Relaxed structures from a DFT study of the step O-H* + SiMe3(NMe2) → O-SiMe3* + HNMe2 on hydroxylated monoclinic ZrO2(-111), with 4.5 bridging OH per nm²

They can include metastable forms, forms that only their symmetry keeps from distorting, and reference structures, such as a clean host or a free molecule. Many lattices were held, and may come from another functional. Learned potentials proposed many of the starting structures, and made any amorphous part.

A slab (3 C, 20 H, 78 O, 1 Si and 36 Zr atoms), relaxed in r2SCAN+rVV10 with the first 45 atoms held:
138
Lattice="11.9703 0 0 -4.9808 11.1149 0 0 0 23" pbc="T T F"
H 0.136 2.003 4.751
H 6.455 5.707 4.751
H 0.808 9.414 4.75
H 7.439 2.711 4.881
H 1.79 6.416 4.881
H -3.862 10.115 4.885
O -0.314 2.757 5.149
O 6.005 6.461 5.15
O 0.357 10.167 5.15
O 7.946 3.331 5.415
O 2.297 7.037 5.414
O -3.355 10.739 5.415
O 10.665 0.424 6.066
O 5.014 4.129 6.065
O -0.636 7.834 6.066
O 8.146 0.699 6.313
O 2.496 4.404 6.311
O -3.155 8.109 6.312
O 4.149 0.677 6.38
Zr 9.684 2.355 6.398
O -1.501 4.382 6.381
Zr 4.033 6.059 6.398
O 4.819 8.087 6.38
Zr -1.617 9.764 6.397
Zr 3.741 2.632 6.796
Zr -1.91 6.337 6.796
Zr 4.411 10.042 6.796
Zr 6.226 0.108 6.851
O 1.751 2.014 6.925
Zr 0.575 3.813 6.85
O 8.07 5.719 6.928
Zr 6.894 7.518 6.851
O 2.42 9.424 6.928
Zr 0.501 0.4 7.155
Zr 6.821 4.106 7.155
Zr 1.17 7.811 7.155
O 5.89 2.14 7.493
O 0.24 5.845 7.493
O 6.559 9.55 7.493
O -0.659 2.231 7.776
O 5.661 5.936 7.777
O 0.01 9.641 7.777
O 8.57 3.07 7.991
O 2.919 6.775 7.991
O -2.731 10.48 7.99
O 3.795 3.013 8.738
O -1.855 6.717 8.741
O 4.464 10.419 8.741
O 6.682 0.194 9.069
O 1.031 3.9 9.069
O 7.353 7.604 9.071
O 0.24 0.313 9.296
O 6.559 4.018 9.297
O 0.909 7.725 9.297
Zr 5.559 2.03 9.595
Zr -0.093 5.735 9.596
Zr 6.228 9.44 9.596
O 4.244 0.462 9.767
O -1.408 4.167 9.765
O 4.912 7.872 9.764
Zr -0.286 2.34 9.923
Zr 6.035 6.044 9.921
Zr 0.385 9.75 9.923
Zr 8.615 3.552 10.016
Zr 2.964 7.263 10.017
Zr -2.685 10.964 10.014
O 9.739 1.723 10.17
O 4.087 5.431 10.169
O -1.56 9.135 10.175
Zr 8.422 0.156 10.339
Zr 2.77 3.864 10.335
Zr -2.878 7.566 10.341
O 1.77 1.872 10.637
O 8.095 5.576 10.638
O 2.436 9.285 10.644
O 7.298 1.991 10.863
O 1.647 5.698 10.864
O -4 9.402 10.864
O 4.531 2.882 11.186
O -1.112 6.586 11.197
O 5.208 10.29 11.193
O 6.093 6.538 11.947
O -0.234 2.833 11.953
O 0.442 10.252 11.957
O 3.334 7.365 12.15
O 8.989 3.652 12.153
O -2.305 11.07 12.152
O 8.098 0.046 12.441
O 2.436 3.751 12.439
O -3.208 7.454 12.445
Zr 1.516 1.779 12.778
Zr 7.842 5.478 12.779
Zr 2.185 9.197 12.793
O 0.261 0.173 12.994
O 6.582 3.881 13.013
O 0.936 7.576 13.017
Zr 7.754 2.077 13.086
Zr 4.59 3.257 13.125
Zr 2.11 5.784 13.076
Zr -1.054 6.962 13.14
Zr -3.542 9.489 13.081
Zr 5.263 10.666 13.134
Zr -1.359 3.532 13.548
O 4.185 5.218 13.536
Zr 4.967 7.238 13.537
Zr -0.685 10.964 13.532
O 5.818 1.496 13.573
O 9.834 1.509 13.562
O 0.189 5.191 13.63
O -1.474 8.922 13.568
O 6.509 8.899 13.626
O 3.309 1.767 13.877
O -2.331 5.461 13.875
O 3.993 9.158 13.862
O 0.385 2.554 14.523
O 6.709 6.264 14.52
O 1.069 9.978 14.504
O 8.631 3.132 14.79
O 3.016 6.825 14.793
O -2.69 10.545 14.788
H 0.898 3.186 15.04
H 7.218 6.901 15.034
H 1.817 0.179 15.171
H 8.176 3.887 15.182
H 2.577 7.578 15.203
Si 1.087 9.902 16.156
H 0.711 7.422 16.259
H -0.799 8.348 16.34
H 4.042 0.237 16.427
H 5.54 1.192 16.473
H 3.465 9.187 16.48
H 3.303 10.942 16.452
C 0.243 8.318 16.681
C 5.081 0.247 16.779
C 2.831 10.017 16.801
H 0.235 8.199 17.769
H 5.033 0.235 17.872
H 2.828 10.037 17.895

A slab (3 C, 20 H, 78 O, 1 Si and 36 Zr atoms), relaxed in rev-vdW-DF2 with the first 45 atoms held:
138
Lattice="11.9703 0 0 -4.9808 11.1149 0 0 0 23" pbc="T T F"
H 0.136 2.003 4.751
H 6.455 5.707 4.751
H 0.808 9.414 4.75
H 7.439 2.711 4.881
H 1.79 6.416 4.881
H -3.862 10.115 4.885
O -0.314 2.757 5.149
O 6.005 6.461 5.15
O 0.357 10.167 5.15
O 7.946 3.331 5.415
O 2.297 7.037 5.414
O -3.355 10.739 5.415
O 10.665 0.424 6.066
O 5.014 4.129 6.065
O -0.636 7.834 6.066
O 8.146 0.699 6.313
O 2.496 4.404 6.311
O -3.155 8.109 6.312
O 4.149 0.677 6.38
Zr 9.684 2.355 6.398
O -1.501 4.382 6.381
Zr 4.033 6.059 6.398
O 4.819 8.087 6.38
Zr -1.617 9.764 6.397
Zr 3.741 2.632 6.796
Zr -1.91 6.337 6.796
Zr 4.411 10.042 6.796
Zr 6.226 0.108 6.851
O 1.751 2.014 6.925
Zr 0.575 3.813 6.85
O 8.07 5.719 6.928
Zr 6.894 7.518 6.851
O 2.42 9.424 6.928
Zr 0.501 0.4 7.155
Zr 6.821 4.106 7.155
Zr 1.17 7.811 7.155
O 5.89 2.14 7.493
O 0.24 5.845 7.493
O 6.559 9.55 7.493
O -0.659 2.231 7.776
O 5.661 5.936 7.777
O 0.01 9.641 7.777
O 8.57 3.07 7.991
O 2.919 6.775 7.991
O -2.731 10.48 7.99
O 3.792 3.011 8.745
O -1.857 6.716 8.749
O 4.461 10.418 8.748
O 6.687 0.193 9.074
O 1.035 3.901 9.074
O 7.357 7.605 9.075
O 0.238 0.311 9.306
O 6.558 4.017 9.307
O 0.908 7.724 9.307
Zr 5.561 2.028 9.6
Zr -0.092 5.734 9.602
Zr 6.229 9.439 9.602
O 4.242 0.46 9.776
O -1.409 4.166 9.777
O 4.91 7.871 9.775
Zr -0.283 2.34 9.935
Zr 6.038 6.046 9.933
Zr 0.389 9.751 9.935
Zr 8.611 3.546 10.027
Zr 2.96 7.258 10.03
Zr -2.689 10.958 10.025
O 9.741 1.719 10.182
O 4.088 5.428 10.182
O -1.558 9.131 10.186
Zr 8.421 0.151 10.359
Zr 2.769 3.86 10.352
Zr -2.879 7.562 10.359
O 1.772 1.87 10.65
O 8.097 5.573 10.652
O 2.436 9.283 10.662
O 7.295 1.987 10.884
O 1.643 5.695 10.886
O -4.003 9.398 10.885
O 4.533 2.878 11.201
O -1.109 6.581 11.215
O 5.208 10.282 11.212
O -0.236 2.83 11.973
O 6.092 6.537 11.967
O 0.438 10.246 11.98
O 8.994 3.652 12.174
O 3.336 7.366 12.173
O -2.301 11.069 12.173
O 8.098 0.043 12.467
O 2.436 3.746 12.462
O -3.208 7.45 12.469
Zr 1.518 1.775 12.8
Zr 7.843 5.476 12.801
Zr 2.183 9.195 12.823
O 0.261 0.17 13.026
O 6.583 3.878 13.04
Zr 7.759 2.076 13.116
Zr 4.589 3.248 13.147
Zr 2.116 5.782 13.106
O 0.936 7.573 13.056
Zr -3.538 9.488 13.112
Zr -1.056 6.953 13.164
Zr 5.261 10.658 13.16
O 5.819 1.492 13.606
O 9.836 1.505 13.594
Zr -1.356 3.53 13.583
O 4.187 5.214 13.563
Zr 4.969 7.236 13.571
O -1.473 8.916 13.604
Zr -0.682 10.96 13.567
O 0.189 5.184 13.664
O 6.511 8.893 13.663
O 3.306 1.763 13.915
O -2.335 5.457 13.915
O 3.989 9.154 13.905
O 1.071 9.986 14.549
O 0.388 2.546 14.56
O 6.71 6.256 14.556
O 8.634 3.122 14.833
O 3.025 6.811 14.835
O -2.683 10.537 14.831
H 0.908 3.179 15.088
H 7.226 6.894 15.082
H 1.819 0.183 15.214
H 8.175 3.887 15.229
H 2.581 7.572 15.25
Si 1.122 9.964 16.221
H 0.803 7.463 16.437
H 4.049 0.286 16.516
H 5.546 1.271 16.509
H -0.741 8.36 16.457
H 3.532 9.294 16.519
H 3.337 11.063 16.479
C 5.104 0.317 16.84
C 0.305 8.375 16.81
C 2.884 10.123 16.841
H 5.091 0.315 17.944
H 0.291 8.314 17.911
H 2.889 10.154 17.945

A slab (3 C, 20 H, 78 O, 1 Si and 36 Zr atoms), relaxed in PBEsol with the first 45 atoms held:
138
Lattice="11.9703 0 0 -4.9808 11.1149 0 0 0 23" pbc="T T F"
H 0.136 2.003 4.751
H 6.455 5.707 4.751
H 0.808 9.414 4.75
H 7.439 2.711 4.881
H 1.79 6.416 4.881
H -3.862 10.115 4.885
O -0.314 2.757 5.149
O 6.005 6.461 5.15
O 0.357 10.167 5.15
O 7.946 3.331 5.415
O 2.297 7.037 5.414
O -3.355 10.739 5.415
O 10.665 0.424 6.066
O 5.014 4.129 6.065
O -0.636 7.834 6.066
O 8.146 0.699 6.313
O 2.496 4.404 6.311
O -3.155 8.109 6.312
O 4.149 0.677 6.38
Zr 9.684 2.355 6.398
O -1.501 4.382 6.381
Zr 4.033 6.059 6.398
O 4.819 8.087 6.38
Zr -1.617 9.764 6.397
Zr 3.741 2.632 6.796
Zr -1.91 6.337 6.796
Zr 4.411 10.042 6.796
Zr 6.226 0.108 6.851
O 1.751 2.014 6.925
Zr 0.575 3.813 6.85
O 8.07 5.719 6.928
Zr 6.894 7.518 6.851
O 2.42 9.424 6.928
Zr 0.501 0.4 7.155
Zr 6.821 4.106 7.155
Zr 1.17 7.811 7.155
O 5.89 2.14 7.493
O 0.24 5.845 7.493
O 6.559 9.55 7.493
O -0.659 2.231 7.776
O 5.661 5.936 7.777
O 0.01 9.641 7.777
O 8.57 3.07 7.991
O 2.919 6.775 7.991
O -2.731 10.48 7.99
O 3.791 2.998 8.734
O -1.858 6.705 8.737
O 4.461 10.406 8.737
O 6.681 0.192 9.063
O 1.029 3.899 9.061
O 7.351 7.604 9.063
O 0.242 0.311 9.288
O 6.561 4.016 9.288
O 0.911 7.724 9.288
Zr 5.561 2.022 9.58
Zr -0.093 5.728 9.582
Zr 6.229 9.432 9.582
O 4.247 0.459 9.771
O -1.406 4.165 9.767
O 4.913 7.871 9.766
Zr -0.284 2.339 9.912
Zr 6.036 6.044 9.909
Zr 0.388 9.75 9.916
Zr 8.613 3.547 10.004
Zr 2.96 7.26 10.007
Zr -2.687 10.959 10.003
O 9.736 1.721 10.147
O 4.084 5.432 10.148
O -1.562 9.134 10.154
Zr 8.423 0.158 10.335
Zr 2.771 3.868 10.327
Zr -2.877 7.569 10.335
O 1.771 1.871 10.622
O 8.094 5.575 10.623
O 2.433 9.285 10.636
O 7.3 1.988 10.851
O 1.649 5.697 10.851
O -3.997 9.401 10.852
O 4.539 2.899 11.163
O -1.106 6.597 11.176
O 5.215 10.301 11.175
O -0.24 2.816 11.931
O 6.086 6.52 11.926
O 0.435 10.231 11.948
O 8.98 3.646 12.13
O 3.327 7.363 12.131
O -2.308 11.066 12.132
O 8.099 0.041 12.427
O 2.437 3.748 12.421
O -3.209 7.45 12.427
Zr 1.516 1.775 12.75
Zr 7.84 5.474 12.75
Zr 2.184 9.192 12.778
O 0.269 0.172 13.015
O 6.589 3.88 13.034
O 0.94 7.572 13.025
Zr 7.764 2.079 13.065
Zr 4.593 3.247 13.097
Zr 2.119 5.788 13.055
Zr -1.051 6.951 13.114
Zr -3.529 9.493 13.059
Zr 5.268 10.656 13.112
O 5.818 1.496 13.539
O 9.835 1.503 13.53
Zr -1.361 3.526 13.524
O 4.184 5.214 13.508
Zr 4.964 7.231 13.513
O -1.477 8.912 13.543
Zr -0.684 10.959 13.519
O 0.193 5.189 13.608
O 6.516 8.898 13.604
O 3.313 1.761 13.842
O -2.327 5.451 13.839
O 3.999 9.15 13.836
O 0.388 2.57 14.486
O 6.712 6.281 14.483
O 1.067 9.987 14.488
O 8.673 3.126 14.76
O 3.046 6.82 14.763
O -2.65 10.545 14.759
H 0.894 3.266 14.944
H 7.213 6.987 14.931
H 1.861 0.208 15.116
H 8.223 3.908 15.134
H 2.609 7.596 15.161
Si 1.111 9.952 16.158
H 5.402 1.224 16.417
H 0.902 7.442 16.369
H -0.678 8.278 16.384
H 3.545 9.408 16.371
H 8.236 0.047 16.482
H 3.968 0.142 16.454
C 0.367 8.334 16.739
C 5.023 0.249 16.769
C 2.86 10.172 16.775
H 0.351 8.274 17.841
H 5.02 0.267 17.874
H 2.884 10.112 17.877
